Relaxed point defects in Zr4Ru2N (Fd-3m)

Each is one defect in a periodic cell, named by the atoms that it adds and removes. Nearby atoms may have rearranged, and its site needn't be the most stable one. Unless it was free, the lattice is the bulk crystal's, which may come from another functional.

One interstitial He atom (HeN4Ru8Zr16), relaxed in r2SCAN with the lattice free:
29
Lattice="6.1953 0.0019 -6.1953 -6.1972 -6.1972 0 0 6.1972 -6.1972" pbc="T T T"
Zr 4.679 4.617 -10.062
Ru 0.51 0.45 -9.806
Ru 2.649 2.589 -9.806
Zr 0.019 3.08 -9.315
Zr 0.766 -1.58 -7.778
Zr -1.518 0.704 -7.778
Zr 4.679 2.332 -7.778
Zr 2.395 4.616 -7.778
Zr 1.58 1.518 -7.064
Ru 3.586 -0.488 -6.685
Ru -0.427 3.525 -6.687
N 0.049 -0.013 -6.21
N 3.112 3.05 -6.21
Zr -3.054 3.079 -6.242
Zr 0.02 6.153 -6.242
Ru 0.51 -3.608 -5.747
Ru -3.547 0.448 -5.749
Zr -1.518 -1.581 -5.494
Zr -2.231 -4.679 -4.679
Zr -4.615 -2.294 -4.68
Zr 1.58 -0.867 -4.679
Zr -0.804 1.517 -4.68
He 1.58 1.519 -4.679
Zr -3.054 -0.044 -3.118
N 3.112 -0.013 -3.147
N 0.051 3.048 -3.149
Ru -2.609 -2.672 -2.672
Ru -0.427 -0.49 -2.672
Zr -4.615 -4.68 -2.294
